Relaxed structures: Pm-3m MgAu(110) on Im-3m Cs(110)

11 cells of MgAu(110) on 6 of Cs(110), with [1-13] along [1-1-1]; the film is strained by −1.1% and −1.1% in the plane and +1.0% along its normal. The learned potential PET-MAD placed the film on the substrate, for up to three pairs of terminations. DFT then relaxed up to 6 Å on each side of the interface, with the rest of the substrate held and the rest of the film rigid, and the same atoms of each slab alone.

The interface (55 Au, 18 Cs and 55 Mg atoms), relaxed in r2SCAN+rVV10:
128
Lattice="-10.6704 0 0 0 -15.0902 0 0 0 34.56" pbc="T T F"
Cs -7.112 -10.062 6.579
Cs -1.777 -10.062 6.579
Cs -8.891 -5.031 6.579
Cs -3.555 -5.031 6.579
Cs -10.669 -0.001 6.579
Cs -5.334 -0.001 6.579
Cs -8.892 -12.575 10.928
Cs -3.557 -12.575 10.928
Cs -5.335 -7.545 10.928
Cs 0 -7.545 10.928
Cs -7.114 -2.515 10.928
Cs -1.778 -2.515 10.928
Cs -6.198 -15.035 15.338
Cs -2.428 -9.306 15.321
Cs -4.199 -4.567 15.31
Cs -1.007 -14.232 15.382
Cs -7.537 -9.824 15.394
Cs -9.685 -4.473 15.404
Au -10.153 -7.471 18.532
Au -7.309 -6.103 18.538
Au -1.441 -3.389 18.531
Au -9.234 -2.003 18.538
Mg -8.74 -14.343 18.611
Au -3.395 -14.347 18.555
Mg -5.806 -12.936 18.648
Au -8.242 -11.595 18.615
Mg -2.922 -11.614 18.627
Mg -10.655 -10.218 18.602
Au -5.328 -10.197 18.566
Mg -4.874 -7.47 18.583
Mg -1.915 -6.118 18.597
Mg -6.806 -3.363 18.591
Mg -3.86 -1.984 18.607
Au -0.484 -12.963 18.668
Au -2.433 -8.852 18.717
Au -4.362 -4.735 18.716
Mg -0.98 -0.657 18.727
Au -6.303 -0.618 18.718
Mg -7.758 -8.83 18.788
Mg -9.704 -4.742 18.835
Mg -1.953 -13.653 20.944
Mg -6.785 -10.912 20.939
Mg -0.948 -8.155 20.939
Mg -8.729 -6.796 20.947
Mg -5.839 -5.432 20.94
Mg -2.894 -4.038 20.945
Mg -0.002 -2.674 20.937
Mg -7.785 -1.314 20.944
Au -10.18 -15.01 21
Mg -4.834 -15.016 20.956
Au -7.275 -13.662 20.978
Mg -9.691 -12.279 20.954
Au -4.363 -12.277 21.001
Au -1.451 -10.904 20.97
Au -9.235 -9.553 21.022
Mg -3.891 -9.545 20.958
Au -6.277 -8.155 21.026
Au -3.396 -6.793 20.958
Au -0.517 -5.435 21.041
Au -8.216 -4.034 21.034
Au -5.338 -2.677 20.963
Au -2.441 -1.313 21.019
Mg -8.731 -14.338 23.309
Au -3.395 -14.338 23.309
Mg -5.821 -12.966 23.309
Au -0.485 -12.966 23.309
Au -8.246 -11.594 23.309
Mg -2.91 -11.594 23.309
Au -5.336 -10.223 23.309
Mg 0 -10.223 23.309
Mg -7.761 -8.851 23.309
Au -2.425 -8.851 23.309
Au -10.186 -7.479 23.309
Mg -4.851 -7.479 23.309
Au -7.276 -6.107 23.309
Mg -1.94 -6.107 23.309
Mg -9.701 -4.735 23.309
Au -4.365 -4.735 23.309
Mg -6.791 -3.363 23.309
Au -1.455 -3.363 23.309
Au -9.216 -1.991 23.309
Mg -3.88 -1.991 23.309
Au -6.306 -0.62 23.309
Mg -0.97 -0.62 23.309
Au -10.186 -15.026 25.625
Mg -4.85 -15.024 25.618
Au -7.276 -13.654 25.625
Mg -1.94 -13.653 25.618
Mg -9.7 -12.281 25.618
Au -4.366 -12.282 25.625
Mg -6.79 -10.909 25.618
Au -1.456 -10.91 25.625
Au -9.216 -9.538 25.625
Mg -3.88 -9.537 25.618
Au -6.306 -8.166 25.625
Mg -0.97 -8.165 25.618
Mg -8.73 -6.793 25.618
Au -3.396 -6.795 25.625
Mg -5.82 -5.422 25.618
Au -0.486 -5.423 25.625
Au -8.246 -4.051 25.625
Mg -2.91 -4.05 25.618
Au -5.336 -2.679 25.625
Mg 0 -2.678 25.618
Mg -7.76 -1.306 25.618
Au -2.426 -1.307 25.625
Au -3.391 -14.343 27.834
Au -0.481 -12.971 27.834
Au -8.242 -11.599 27.834
Au -5.331 -10.227 27.834
Au -2.421 -8.855 27.834
Au -10.182 -7.483 27.834
Au -7.271 -6.112 27.834
Au -4.361 -4.74 27.834
Au -1.451 -3.368 27.834
Au -9.211 -1.996 27.834
Au -6.301 -0.624 27.834
Mg -8.728 -14.342 28.014
Mg -5.818 -12.97 28.014
Mg -2.908 -11.598 28.014
Mg -10.668 -10.226 28.014
Mg -7.758 -8.854 28.014
Mg -4.848 -7.482 28.014
Mg -1.938 -6.111 28.014
Mg -9.698 -4.739 28.014
Mg -6.788 -3.367 28.014
Mg -3.878 -1.995 28.014
Mg -0.968 -0.623 28.014

The strained slab of Pm-3m MgAu(110) alone (55 Au and 55 Mg atoms), relaxed in r2SCAN+rVV10:
110
Lattice="-10.6704 0 0 0 -15.0902 0 0 0 23.04" pbc="T T F"
Mg -8.733 -14.339 6.769
Mg -5.817 -12.978 6.773
Mg -2.91 -11.599 6.768
Mg 0 -10.228 6.772
Mg -7.757 -8.862 6.766
Mg -4.852 -7.479 6.772
Mg -1.934 -6.121 6.768
Mg -9.704 -4.733 6.771
Mg -6.784 -3.381 6.77
Mg -3.884 -1.988 6.769
Mg -0.965 -0.634 6.771
Au -3.382 -14.34 6.97
Au -0.49 -12.975 6.97
Au -8.242 -11.601 6.969
Au -5.332 -10.229 6.969
Au -2.429 -8.859 6.97
Au -10.174 -7.482 6.97
Au -7.288 -6.12 6.969
Au -4.348 -4.735 6.969
Au -1.467 -3.375 6.969
Au -9.201 -1.993 6.97
Au -6.319 -0.633 6.969
Au -10.184 -15.027 9.181
Mg -4.852 -15.028 9.209
Au -7.276 -13.657 9.184
Mg -1.94 -13.656 9.219
Mg -9.701 -12.283 9.214
Au -4.365 -12.285 9.183
Mg -6.789 -10.913 9.214
Au -1.456 -10.913 9.183
Au -9.214 -9.54 9.182
Mg -3.881 -9.54 9.216
Au -6.306 -8.17 9.183
Mg -0.969 -8.169 9.212
Mg -8.731 -6.796 9.22
Au -3.394 -6.797 9.184
Mg -5.82 -5.426 9.209
Au -0.485 -5.426 9.183
Au -8.245 -4.053 9.182
Mg -2.909 -4.053 9.22
Au -5.334 -2.683 9.183
Mg -0.001 -2.681 9.21
Mg -7.76 -1.31 9.221
Au -2.426 -1.31 9.184
Mg -8.732 -14.339 11.528
Au -3.397 -14.339 11.528
Mg -5.822 -12.967 11.528
Au -0.487 -12.967 11.528
Au -8.247 -11.595 11.528
Mg -2.912 -11.595 11.528
Au -5.337 -10.223 11.528
Mg -0.002 -10.223 11.528
Mg -7.762 -8.851 11.528
Au -2.427 -8.851 11.528
Au -10.187 -7.48 11.528
Mg -4.852 -7.48 11.528
Au -7.277 -6.108 11.528
Mg -1.942 -6.108 11.528
Mg -9.702 -4.736 11.528
Au -4.367 -4.736 11.528
Mg -6.792 -3.364 11.528
Au -1.457 -3.364 11.528
Au -9.217 -1.992 11.528
Mg -3.882 -1.992 11.528
Au -6.307 -0.62 11.528
Mg -0.972 -0.62 11.528
Au -10.188 -15.026 13.844
Mg -4.852 -15.025 13.838
Au -7.278 -13.655 13.844
Mg -1.942 -13.653 13.838
Mg -9.702 -12.281 13.838
Au -4.367 -12.283 13.844
Mg -6.792 -10.91 13.838
Au -1.457 -10.911 13.844
Au -9.218 -9.539 13.844
Mg -3.882 -9.538 13.838
Au -6.308 -8.167 13.844
Mg -0.972 -8.166 13.838
Mg -8.732 -6.794 13.838
Au -3.397 -6.795 13.844
Mg -5.822 -5.422 13.838
Au -0.487 -5.423 13.844
Au -8.248 -4.052 13.844
Mg -2.912 -4.05 13.838
Au -5.338 -2.68 13.844
Mg -0.001 -2.679 13.838
Mg -7.762 -1.307 13.838
Au -2.427 -1.308 13.844
Au -3.393 -14.343 16.054
Au -0.483 -12.971 16.054
Au -8.243 -11.6 16.054
Au -5.333 -10.228 16.054
Au -2.423 -8.856 16.054
Au -10.183 -7.484 16.054
Au -7.273 -6.112 16.054
Au -4.363 -4.74 16.054
Au -1.453 -3.369 16.054
Au -9.213 -1.997 16.054
Au -6.303 -0.625 16.054
Mg -8.729 -14.342 16.234
Mg -5.819 -12.97 16.234
Mg -2.909 -11.599 16.234
Mg 0.001 -10.227 16.234
Mg -7.759 -8.855 16.234
Mg -4.849 -7.483 16.234
Mg -1.939 -6.111 16.234
Mg -9.699 -4.739 16.234
Mg -6.789 -3.368 16.234
Mg -3.879 -1.996 16.234
Mg -0.969 -0.624 16.234
